Relaxed structures: P-3m1 PtTe2(0001) on P-3m1 Ta2C(0001)

4 cells of PtTe2(0001) on 7 of Ta2C(0001), with [1-210] along [5-4-10]; the film is strained by +1.5% and +1.5% in the plane and −2.2% along its normal. The learned potential PET-MAD placed the film on the substrate, for up to three pairs of terminations. DFT then relaxed up to 6 Å on each side of the interface, with the rest of the substrate held and the rest of the film rigid, and the same atoms of each slab alone.

The interface (21 C, 12 Pt, 42 Ta and 24 Te atoms), relaxed in r2SCAN+rVV10:
99
Lattice="-1.5513 8.0609 0 -6.2052 -5.3739 0 0 0 40.96" pbc="T T F"
Ta -6.204 -1.787 6.504
Ta -3.101 -1.787 6.504
Ta -4.653 0.9 6.504
Ta -1.55 0.9 6.504
Ta -6.204 3.587 6.504
Ta -3.101 3.587 6.504
Ta -1.55 6.274 6.504
C -6.201 -5.37 7.771
C -4.649 -2.683 7.771
C -6.201 0.004 7.771
C -3.098 0.004 7.771
C -4.649 2.691 7.771
C -1.547 2.691 7.771
C -3.098 5.378 7.771
Ta -6.2 -3.579 9.016
Ta -4.649 -0.892 9.016
Ta -1.546 -0.892 9.016
Ta -6.2 1.795 9.016
Ta -3.098 1.795 9.016
Ta -4.649 4.482 9.016
Ta -1.546 4.482 9.016
Ta -6.205 -1.791 11.432
Ta -3.103 -1.791 11.432
Ta -4.654 0.896 11.432
Ta -1.551 0.896 11.432
Ta -6.205 3.583 11.432
Ta -3.103 3.583 11.432
Ta -1.551 6.269 11.432
C -4.654 -2.687 12.684
C -6.205 0 12.684
C -3.103 0 12.684
C 0 0 12.684
C -4.654 2.687 12.684
C -1.551 2.687 12.684
C -3.103 5.374 12.684
Ta -6.205 -3.583 13.936
Ta -4.654 -0.896 13.936
Ta -1.551 -0.896 13.936
Ta -6.205 1.791 13.936
Ta -3.103 1.791 13.936
Ta -4.654 4.478 13.936
Ta -1.551 4.478 13.936
Ta -6.218 -1.811 16.381
Ta -3.103 -1.803 16.374
Ta -4.665 0.89 16.38
Ta -1.56 0.89 16.379
Ta -6.207 3.57 16.371
Ta -3.108 3.57 16.409
Ta -1.558 6.253 16.373
C -4.641 -2.702 17.606
C -6.222 -0.031 17.606
C -3.118 0.007 17.61
C -4.667 2.693 17.642
C -1.571 2.658 17.65
C -3.088 5.362 17.637
C -1.556 8.044 17.623
Ta -6.191 -3.592 18.836
Ta -4.658 -0.916 18.823
Ta -1.578 -0.898 18.823
Ta -6.208 1.747 18.83
Ta -3.131 1.772 18.923
Ta -1.536 4.445 18.912
Ta -4.647 4.482 18.899
Te -1.364 1.918 21.244
Te -5.404 2.962 21.195
Te -2.449 5.947 21.217
Te -4.588 -0.892 21.511
Pt -3.076 -2.653 22.822
Pt -6.914 -1.272 22.781
Pt -3.78 1.352 22.75
Pt -7.696 2.73 22.835
Te -3.049 3.623 24.039
Te -5.387 -3.103 24.094
Te -2.234 -0.398 24.099
Te -6.122 0.947 24.073
Te -4.575 -0.84 26.543
Te -1.473 1.847 26.543
Te -5.351 3.19 26.543
Te -2.248 5.877 26.543
Pt -6.902 -1.288 27.874
Pt -3.799 1.399 27.874
Pt -7.678 2.742 27.874
Pt -4.575 5.429 27.874
Te -5.35 -3.079 29.205
Te -2.247 -0.392 29.205
Te -6.125 0.951 29.205
Te -3.023 3.638 29.205
Te -4.577 -0.845 31.801
Te -1.474 1.842 31.801
Te -5.353 3.186 31.801
Te -2.25 5.873 31.801
Pt -6.901 -1.296 33.131
Pt -3.799 1.391 33.131
Pt -7.677 2.735 33.131
Pt -4.574 5.422 33.131
Te -5.35 -3.086 34.478
Te -2.248 -0.399 34.478
Te -6.126 0.945 34.478
Te -3.023 3.632 34.478

The strained slab of P-3m1 PtTe2(0001) alone (12 Pt and 24 Te atoms), relaxed in r2SCAN+rVV10:
36
Lattice="-1.5513 8.0609 0 -6.2052 -5.3739 0 0 0 26.88" pbc="T T F"
Te -4.616 -0.958 6.882
Te -1.513 1.729 6.882
Te -5.392 3.073 6.882
Te -2.289 5.76 6.882
Pt -6.942 -1.402 8.235
Pt -3.839 1.285 8.235
Pt -7.717 2.628 8.235
Pt -4.615 5.315 8.234
Te -5.393 -3.202 9.553
Te -2.291 -0.515 9.553
Te -6.169 0.828 9.553
Te -3.066 3.515 9.553
Te -4.6 -0.921 12.117
Te -1.497 1.766 12.117
Te -5.376 3.109 12.117
Te -2.273 5.796 12.117
Pt -6.927 -1.369 13.448
Pt -3.824 1.318 13.448
Pt -7.702 2.661 13.448
Pt -4.6 5.348 13.448
Te -5.374 -3.16 14.778
Te -2.272 -0.473 14.778
Te -6.15 0.87 14.778
Te -3.047 3.557 14.778
Te -4.601 -0.926 17.374
Te -1.499 1.761 17.374
Te -5.377 3.105 17.374
Te -2.274 5.792 17.374
Pt -6.926 -1.377 18.705
Pt -3.823 1.31 18.705
Pt -7.701 2.654 18.705
Pt -4.599 5.34 18.705
Te -5.375 -3.167 20.052
Te -2.272 -0.48 20.052
Te -6.151 0.863 20.052
Te -3.048 3.55 20.052
